Crystal record: CuAl4Si (I41/amd)

CuAl4Si was built from PdAl4Si (I41/amd; itself a constructed crystal) by replacing Pd by Cu.

Method
r2SCAN: meta-GGA DFT (our DFT code), gave the structure
PBEsol: plane-wave DFT (our DFT code), relaxed for itself

Computing times, on virtual CPUs of a shared Intel Xeon server
Method | k-points | One run
r2SCAN (our DFT code) | 7×7×7 | 1.7 min on 1 CPU
PBEsol (our DFT code) | 7×7×7 | 58 s on 1 CPU
mBEEF (VASP) | 7×7×7 | not given
LAK (VASP) | 7×7×7 | not given
HSE06 (our DFT code) | 7×7×7 | 98 s on 8 CPUs
One run is the wall time to compute the 12-atom cell from scratch, at fixed geometry with those k-points, plus any analysis of its bands, orbitals and charges, which differs between methods.

The resistivity is only the part that phonons cause in a perfect, ordered crystal, by the Boltzmann equation with harmonic phonons and no thermal expansion. In tests, half of 74 compounds measured 1.1 to 2 times r2SCAN's value, or 1.2 to 2.1 times PBEsol's, in part from their defects. A quarter measured more, carbides often several times as much, and a few about a third less than was computed. The mean over directions is the inverse of the mean conductivity, and is near a polycrystal's value.

Structure
The crystal is tetragonal (I41/amd). Its primitive cell in extended XYZ format, in Å:
12
Lattice="-2.9443 2.9443 5.8195 2.9443 -2.9443 5.8195 2.9443 2.9443 -5.8195" pbc="T T T"
Al 4.328 1.472 1.455
Al 1.561 1.472 1.455
Al 1.472 4.328 -1.455
Al 1.472 1.561 -1.455
Al -1.383 1.472 7.274
Al 1.383 1.472 7.274
Al 1.472 -1.383 4.365
Al 1.472 1.383 4.365
Si 0 0 0
Si 0 2.944 2.91
Cu 2.944 0 2.91
Cu 0 0 5.82

Properties
Property | Method and value
Formation energy (eV/atom) | r2SCAN gives −0.042, PBEsol gives −0.045
Volume per atom (Å³) | r2SCAN gives 16.82, PBEsol gives 16.78
Resistivity from phonons at 300 K (mean over directions), in μΩ cm | r2SCAN gives 12.7, PBEsol gives 12.4
Bulk modulus (GPa) | PBEsol gives 90

It has no band gap in r2SCAN. It has none in HSE06 either.

Stability
At 0 K, r2SCAN finds no imaginary vibration in a supercell of 96 atoms.